Relaxed structures: F-43m InP(110) on Fm-3m Li2Se(110)

1 cell of InP(110) on 1 of Li2Se(110), with [1-10] along [1-10]; the film is strained by +1.1% and +1.1% in the plane and −0.8% along its normal. The learned potential PET-MAD placed the film on the substrate, for up to three pairs of terminations. DFT then relaxed up to 6 Å on each side of the interface, with the rest of the substrate held and the rest of the film rigid, and the same atoms of each slab alone.

The interface (11 In, 18 Li, 11 P and 9 Se atoms), relaxed in r2SCAN+rVV10:
49
Lattice="4.2101 0 0 0 5.9539 0 0 0 53.76" pbc="T T F"
Se 0.004 5.953 7.014
Li 2.107 1.322 7.119
Li 2.109 4.629 7.113
Li 4.21 1.465 9.097
Se 2.108 2.977 9.058
Li 0 4.489 9.101
Se 0.001 0 11.211
Li 2.105 1.487 11.194
Li 2.109 4.47 11.195
Li 0 1.489 13.289
Se 2.105 2.977 13.289
Li 0 4.465 13.289
Se 0 0 15.394
Li 2.105 1.489 15.394
Li 2.105 4.465 15.394
Li 0 1.489 17.499
Se 2.105 2.977 17.499
Li 0 4.465 17.499
Li 2.101 1.488 19.583
Li 2.1 4.471 19.581
Se 4.206 5.952 19.595
Li 4.203 1.502 21.666
Se 2.098 2.984 21.673
Li 4.202 4.433 21.668
Li 2.095 1.428 23.66
Se 4.202 5.918 23.748
Li 2.095 4.381 23.939
P 2.093 2.729 25.831
In 4.197 1.332 26.107
In 2.085 4.139 27.941
P 4.191 5.598 27.991
In 4.182 1.167 30.04
P 2.078 2.639 30.026
In 2.071 4.133 32.093
P 4.177 5.604 32.093
In 4.176 1.157 34.159
P 2.072 2.628 34.159
In 2.071 4.133 36.224
P 4.177 5.604 36.224
In 4.176 1.157 38.29
P 2.072 2.628 38.29
In 2.071 4.133 40.355
P 4.177 5.604 40.355
In 4.181 1.179 42.384
P 2.077 2.659 42.445
P 4.188 5.61 44.467
In 2.083 4.154 44.556
In 4.183 1.575 46.098
P 2.08 2.795 46.745

The strained slab of F-43m InP(110) alone (11 In and 11 P atoms), relaxed in r2SCAN+rVV10:
22
Lattice="4.2101 0 0 0 5.9539 0 0 0 34.56" pbc="T T F"
P 2.076 2.8 6.741
In 4.181 1.578 7.398
In 2.077 4.138 8.931
P 4.182 5.605 9.032
In 4.179 1.175 11.11
P 2.074 2.655 11.059
In 2.071 4.133 13.148
P 4.177 5.604 13.148
In 4.176 1.157 15.213
P 2.072 2.628 15.214
In 2.071 4.133 17.279
P 4.177 5.604 17.279
In 4.176 1.157 19.344
P 2.072 2.628 19.345
In 2.071 4.133 21.41
P 4.177 5.604 21.41
In 4.181 1.179 23.439
P 2.077 2.659 23.5
P 4.188 5.61 25.522
In 2.083 4.154 25.611
In 4.183 1.575 27.153
P 2.08 2.795 27.8
